Relaxed surfaces of Ag2FeSnSe4 (I-4)

Miller indices refer to the conventional cell with roughly a = 6.1 Å, c = 11.3 Å. A slab's termination, or an adsorbate's site, needn't be the most stable one. Unless it was free, the lattice is the bulk crystal's, which may come from another functional.

A (101) slab (4 Ag, 2 Fe, 8 Se and 2 Sn atoms), relaxed in r2SCAN with the first 6 atoms held:
16
Lattice="6.031 0 0 -3.0155 6.5345 0 0 0 24.349" pbc="T T F"
Se 1.635 6.242 10.569
Fe 0 1.603 11.213
Se -1.446 3.469 11.799
Ag 0 5.566 12.55
Se 1.381 1.042 13.135
Ag 3.015 2.995 13.888
Se -2.046 4.809 7.578
Ag -0.189 3.307 8.212
Ag -0.316 6.145 8.924
Se 1.579 2.043 9.377
Sn 3.013 4.159 9.87
Se 1.515 5.009 14.612
Sn -0.014 0.511 15.268
Fe -0.557 4.584 15.757
Se 4.493 2.403 16.019
Se -1.486 6.288 17.084

A (101) slab (4 Ag, 2 Fe, 8 Se and 2 Sn atoms), relaxed in r2SCAN with the first 6 atoms held:
16
Lattice="6.031 0 0 -3.0155 6.5345 0 0 0 24.3479" pbc="T T F"
Se -1.446 3.469 10.461
Ag 0 5.566 11.213
Se 1.381 1.042 11.797
Ag 3.015 2.995 12.55
Se 1.446 4.978 13.362
Sn 0 0.423 13.888
Se 1.284 2.413 7.932
Sn 3.361 4.186 8.139
Ag 2.889 0.682 8.684
Se 1.957 6.117 9.455
Fe 0.058 1.688 9.864
Se 4.697 2.519 14.563
Fe 0.034 4.455 15.318
Se -1.501 6.281 15.819
Ag 2.424 2.2 15.928
Se 1.394 4.188 17.089

A (123) slab (12 Ag, 6 Fe, 24 Se and 6 Sn atoms, net moment 0.6 μB), relaxed in r2SCAN with the first 18 atoms held:
48
Lattice="7.1967 0 0 2.527 13.2468 0 0 0 27.359" pbc="T T F"
Sn 7.197 4.119 11.312
Se 7.213 12.896 11.624
Ag 3.598 2.059 11.865
Se 3.825 10.938 12.22
Ag 0 0 12.418
Se 7.269 9.054 12.733
Fe 6.125 11.187 12.971
Se 3.667 6.853 13.095
Sn 2.527 9.128 13.524
Se 7.213 4.658 13.835
Ag 6.125 7.069 14.077
Se 3.825 2.7 14.432
Ag 2.527 5.009 14.63
Se 7.269 0.816 14.945
Fe 6.125 2.95 15.182
Se 6.194 11.863 15.306
Sn 2.527 0.891 15.735
Se 2.544 9.668 16.047
Se 2.112 2.468 6.883
Se 5.997 0.825 7.788
Ag 4.189 2.618 8.422
Ag 1.843 4.375 8.414
Se 4.736 12.211 8.45
Fe 1.102 1.099 8.507
Se 8.265 10.039 8.551
Sn 7.24 12.252 9.089
Se 4.482 7.803 9.32
Ag 3.438 10.19 9.633
Se 1.186 6.096 10.105
Ag 6.813 8.565 10.108
Se 4.731 4.081 10.531
Fe 3.575 6.261 10.717
Se 1.131 1.835 10.891
Ag 8.627 12.099 16.437
Se 6.306 7.717 16.603
Ag 5.07 10.08 17.035
Se 2.729 5.924 17.094
Fe 8.588 7.926 17.344
Se 6.086 3.738 17.441
Ag 1.464 3.762 17.63
Ag 5.247 1.407 18.155
Se 2.57 1.397 18.253
Sn 5.092 6.153 18.423
Fe 4.098 12.45 18.742
Se 8.934 12.544 19.007
Se 8.753 8.441 19.578
Se 5.159 10.565 19.585
Sn 7.681 10.643 20.544

A (112) slab (12 Ag, 6 Fe, 24 Se and 6 Sn atoms), relaxed in r2SCAN with the first 16 atoms held:
48
Lattice="11.1597 0 0 1.8775 11.0006 0 0 0 22.2747" pbc="T T F"
Sn 10.912 0.294 10.635
Fe 6.962 1.669 10.635
Ag 3.011 3.044 10.635
Ag 10.221 4.419 10.635
Sn 6.271 5.794 10.635
Fe 2.321 7.169 10.635
Ag 9.53 8.544 10.635
Ag 5.58 9.919 10.635
Se 9.227 2.084 11.418
Se 5.514 3.457 11.425
Se 4.586 7.585 11.418
Se 12.032 8.957 11.425
Se 1.494 5.048 11.493
Se 8.013 10.549 11.493
Se 2.082 0.767 11.639
Se 8.6 6.268 11.639
Sn 4.966 0.997 6.612
Sn 11.485 6.497 6.612
Se 3.23 2.551 7.935
Se 9.749 8.051 7.935
Se 11.02 0.214 8.033
Fe 0.894 2.369 8.047
Se 10.737 4.321 7.974
Se 6.379 5.714 8.033
Fe 7.413 7.869 8.047
Se 6.096 9.821 7.974
Ag 8.253 3.895 8.149
Ag 3.795 4.998 8.148
Ag 3.612 9.395 8.149
Ag 10.313 10.498 8.148
Se 7.036 1.616 8.232
Se 2.395 7.116 8.232
Fe 2.016 0.825 14.123
Sn 1.388 4.96 14.13
Fe 8.534 6.326 14.123
Sn 7.906 10.461 14.13
Ag 9.111 2.293 14.19
Ag 5.231 3.735 14.161
Ag 4.47 7.793 14.19
Ag 11.75 9.236 14.161
Se 4.301 1.281 14.735
Se 10.82 6.781 14.735
Se 0.555 2.626 14.822
Se 7.074 8.126 14.822
Se 7.675 4.347 14.873
Se 3.034 9.848 14.873
Se 8.246 0.007 15.159
Se 3.605 5.507 15.159

A (213) slab (12 Ag, 6 Fe, 24 Se and 6 Sn atoms, net moment 0.3 μB), relaxed in r2SCAN with the first 18 atoms held:
48
Lattice="7.1967 0 0 2.527 13.2468 0 0 0 27.5227" pbc="T T F"
Fe 1.071 1.169 11.476
Se 3.529 5.593 11.624
Ag 4.67 3.228 12.028
Se 7.125 7.678 12.413
Ag 1.071 5.287 12.581
Se 3.371 9.566 12.913
Sn 4.67 7.347 13.134
Se 7.18 11.559 13.377
Fe 8.268 9.406 13.687
Se 1.002 0.583 13.835
Ag 4.67 11.465 14.24
Se 4.598 2.669 14.624
Ag 5.741 0.278 14.793
Se 8.041 4.556 15.124
Sn 2.143 2.337 15.346
Se 4.653 6.55 15.589
Fe 5.741 4.396 15.899
Se 8.199 8.82 16.047
Se 6.136 2.759 7.056
Se 2.462 4.598 8.011
Se 5.899 6.541 8.536
Ag 6.677 0.904 8.587
Ag 4.082 2.62 8.646
Sn 7.205 4.348 8.732
Se 2.578 8.348 8.913
Se 6.173 10.703 9.218
Fe 3.597 6.334 9.262
Ag 7.332 8.416 9.807
Ag 3.94 10.029 10.308
Se 2.532 12.51 10.365
Se 3.378 1.274 10.747
Sn 7.186 12.243 10.888
Se 7.194 3.341 11.16
Ag 2.148 6.415 16.718
Se 4.594 10.661 16.765
Ag 5.872 8.244 17.224
Fe 5.718 12.685 17.195
Se 8.103 12.72 17.364
Sn 2.161 10.46 17.634
Se 2.215 1.54 17.822
Ag 6.808 1.646 17.901
Se 5.783 3.936 18.245
Ag 3.238 3.936 18.422
Se 1.908 5.889 19.308
Fe 3.285 7.833 19.498
Se 5.644 7.871 19.757
Se 2.126 9.833 20.035
Sn 6.612 5.5 20.353

A (102) slab (20 Ag, 10 Fe, 40 Se and 10 Sn atoms), relaxed in r2SCAN with the first 16 atoms held:
80
Lattice="12.062 0 0 6.031 16.7308 0 0 0 22.9823" pbc="T T F"
Se 7.477 6.468 11.427
Se 13.508 6.468 11.427
Se 7.666 10.788 11.379
Se 13.697 10.788 11.379
Sn 6.031 0.331 11.468
Sn 12.062 0.331 11.468
Se 1.381 2.511 11.464
Se 7.412 2.511 11.464
Fe 6.031 4.513 11.468
Fe 12.062 4.513 11.468
Ag 6.031 8.696 11.468
Ag 12.062 8.696 11.468
Ag 6.031 12.879 11.468
Ag 12.062 12.879 11.468
Se 7.6 15.017 11.603
Se 13.631 15.017 11.603
Se 1.48 1.959 6.939
Se 7.511 1.959 6.939
Sn 5.764 12.712 6.969
Sn 11.795 12.712 6.969
Se 7.411 14.813 7.115
Se 13.442 14.813 7.115
Se 7.74 6.36 7.225
Se 13.771 6.36 7.225
Se 7.665 10.838 7.514
Se 13.696 10.838 7.514
Fe 0.618 0.121 8.021
Fe 6.649 0.121 8.021
Ag 6.631 4.11 7.989
Ag 12.662 4.11 7.989
Ag 6.596 8.545 7.963
Ag 12.627 8.545 7.963
Ag 2.812 2.278 9.121
Ag 8.843 2.278 9.121
Ag 8.898 14.818 9.227
Ag 14.929 14.818 9.227
Se 4.602 0.215 9.344
Se 10.633 0.215 9.344
Sn 3.022 6.507 9.334
Sn 9.053 6.507 9.334
Se 4.382 8.737 9.368
Se 10.413 8.737 9.368
Fe 9.076 10.803 9.37
Fe 15.107 10.803 9.37
Se 10.516 12.69 9.381
Se 16.547 12.69 9.381
Se 4.525 4.385 9.579
Se 10.556 4.385 9.579
Se 4.617 4.581 13.386
Se 10.648 4.581 13.386
Sn 9.083 10.862 13.534
Sn 15.114 10.862 13.534
Se 10.389 13.081 13.538
Se 16.42 13.081 13.538
Se 4.502 0.291 13.571
Se 10.533 0.291 13.571
Se 4.465 8.711 13.602
Se 10.496 8.711 13.602
Fe 8.994 15.108 13.619
Fe 15.025 15.108 13.619
Ag 2.871 2.476 13.697
Ag 8.902 2.476 13.697
Ag 2.803 6.547 13.718
Ag 8.834 6.547 13.718
Fe 6.514 8.787 14.847
Fe 12.545 8.787 14.847
Ag 6.611 13.14 14.829
Ag 12.642 13.14 14.829
Ag 0.666 0.734 15.015
Ag 6.697 0.734 15.015
Sn 6.023 4.672 15.602
Sn 12.054 4.672 15.602
Se 7.577 10.801 15.58
Se 13.608 10.801 15.58
Se 7.845 15.222 15.602
Se 13.876 15.222 15.602
Se 7.412 6.865 15.887
Se 13.443 6.865 15.887
Se 1.688 2.841 16.022
Se 7.719 2.841 16.022
